Relaxed surfaces of NbC2Ta (P4/nmm)

Miller indices refer to the conventional cell with roughly a = 3.2 Å, c = 8.9 Å. A slab's termination, or an adsorbate's site, needn't be the most stable one. Unless it was free, the lattice is the bulk crystal's, which may come from another functional.

A (001) slab (4 C, 2 Nb and 2 Ta atoms), relaxed in r2SCAN:
8
Lattice="3.1595 0 0 0 3.1595 0 0 0 21.6435" pbc="T T F"
C 0.79 0.79 7.41
Ta 2.37 2.37 7.6
C 2.37 2.37 9.628
Nb 0.79 0.79 9.791
Nb 2.37 2.37 11.853
C 0.79 0.79 12.015
Ta 0.79 0.79 14.044
C 2.37 2.37 14.233

A (001) slab with H added as an adsorbate (16 C, 1 H, 8 Nb and 8 Ta atoms), relaxed in r2SCAN with the first 16 atoms held:
33
Lattice="6.319 0 0 0 6.319 0 0 0 21.6435" pbc="T T F"
C 0.79 0.79 6.16
C 3.949 0.79 6.16
C 0.79 3.949 6.16
C 3.949 3.949 6.16
Ta 2.37 2.37 6.35
Ta 5.529 2.37 6.35
Ta 2.37 5.529 6.35
Ta 5.529 5.529 6.35
C 2.37 2.37 8.378
C 5.529 2.37 8.378
C 2.37 5.529 8.378
C 5.529 5.529 8.378
Nb 0.79 0.79 8.541
Nb 3.949 0.79 8.541
Nb 0.79 3.949 8.541
Nb 3.949 3.949 8.541
Nb 2.318 2.318 10.627
Nb 5.581 2.318 10.627
Nb 2.318 5.581 10.627
Nb 5.581 5.581 10.627
C 0.79 0.79 10.756
C 3.949 0.79 10.775
C 0.79 3.949 10.775
C 3.949 3.949 10.75
Ta 3.949 0.79 12.812
Ta 0.79 3.949 12.812
Ta 3.949 3.949 12.762
Ta 0.79 0.79 13.001
C 2.377 2.377 12.968
C 5.522 2.377 12.968
C 2.377 5.522 12.968
C 5.522 5.522 12.968
H 0.79 0.79 14.809

A (001) slab with H added as an adsorbate (16 C, 1 H, 8 Nb and 8 Ta atoms), relaxed in r2SCAN with the first 16 atoms held:
33
Lattice="6.319 0 0 0 6.319 0 0 0 21.6435" pbc="T T F"
C 0.79 0.79 6.16
C 3.949 0.79 6.16
C 0.79 3.949 6.16
C 3.949 3.949 6.16
Ta 2.37 2.37 6.35
Ta 5.529 2.37 6.35
Ta 2.37 5.529 6.35
Ta 5.529 5.529 6.35
C 2.37 2.37 8.378
C 5.529 2.37 8.378
C 2.37 5.529 8.378
C 5.529 5.529 8.378
Nb 0.79 0.79 8.541
Nb 3.949 0.79 8.541
Nb 0.79 3.949 8.541
Nb 3.949 3.949 8.541
Nb 2.37 2.37 10.546
Nb 5.529 2.37 10.601
Nb 2.37 5.529 10.601
Nb 5.529 5.529 10.622
C 0.794 0.794 10.775
C 3.946 0.794 10.775
C 0.794 3.946 10.775
C 3.946 3.946 10.775
Ta 0.76 0.76 12.792
Ta 3.98 0.76 12.792
Ta 0.76 3.98 12.792
Ta 3.98 3.98 12.792
C 5.529 2.37 12.992
C 2.37 5.529 12.992
C 5.529 5.529 13.018
C 2.37 2.37 13.214
H 2.37 2.37 14.333

A (001) slab (16 C, 8 Nb and 8 Ta atoms), relaxed in HSE06+D4 with the first 16 atoms held:
32
Lattice="6.319 0 0 0 6.319 0 0 0 21.6435" pbc="T T F"
C 0.79 0.79 6.16
C 3.949 0.79 6.16
C 0.79 3.949 6.16
C 3.949 3.949 6.16
Ta 2.37 2.37 6.35
Ta 5.529 2.37 6.35
Ta 2.37 5.529 6.35
Ta 5.529 5.529 6.35
C 2.37 2.37 8.378
C 5.529 2.37 8.378
C 2.37 5.529 8.378
C 5.529 5.529 8.378
Nb 0.79 0.79 8.541
Nb 3.949 0.79 8.541
Nb 0.79 3.949 8.541
Nb 3.949 3.949 8.541
Nb 2.37 2.37 10.581
Nb 5.529 2.37 10.581
Nb 2.37 5.529 10.581
Nb 5.529 5.529 10.581
C 0.79 0.79 10.74
C 3.949 0.79 10.74
C 0.79 3.949 10.74
C 3.949 3.949 10.74
Ta 0.79 0.79 12.757
Ta 3.949 0.79 12.757
Ta 0.79 3.949 12.757
Ta 3.949 3.949 12.757
C 2.37 2.37 12.942
C 5.529 2.37 12.942
C 2.37 5.529 12.942
C 5.529 5.529 12.942

A (001) slab with H added as an adsorbate (16 C, 1 H, 8 Nb and 8 Ta atoms), relaxed in HSE06+D4 with the first 16 atoms held:
33
Lattice="6.319 0 0 0 6.319 0 0 0 21.6435" pbc="T T F"
C 0.79 0.79 6.16
C 3.949 0.79 6.16
C 0.79 3.949 6.16
C 3.949 3.949 6.16
Ta 2.37 2.37 6.35
Ta 5.529 2.37 6.35
Ta 2.37 5.529 6.35
Ta 5.529 5.529 6.35
C 2.37 2.37 8.378
C 5.529 2.37 8.378
C 2.37 5.529 8.378
C 5.529 5.529 8.378
Nb 0.79 0.79 8.541
Nb 3.949 0.79 8.541
Nb 0.79 3.949 8.541
Nb 3.949 3.949 8.541
Nb 2.312 2.312 10.597
Nb 5.587 2.312 10.597
Nb 2.312 5.587 10.597
Nb 5.587 5.587 10.597
C 0.79 0.79 10.722
C 3.949 0.79 10.73
C 0.79 3.949 10.73
C 3.949 3.949 10.709
Ta 3.949 3.949 12.71
Ta 3.949 0.79 12.759
Ta 0.79 3.949 12.759
Ta 0.79 0.79 12.939
C 2.378 2.378 12.915
C 5.521 2.378 12.915
C 2.378 5.521 12.915
C 5.521 5.521 12.915
H 0.79 0.79 14.749
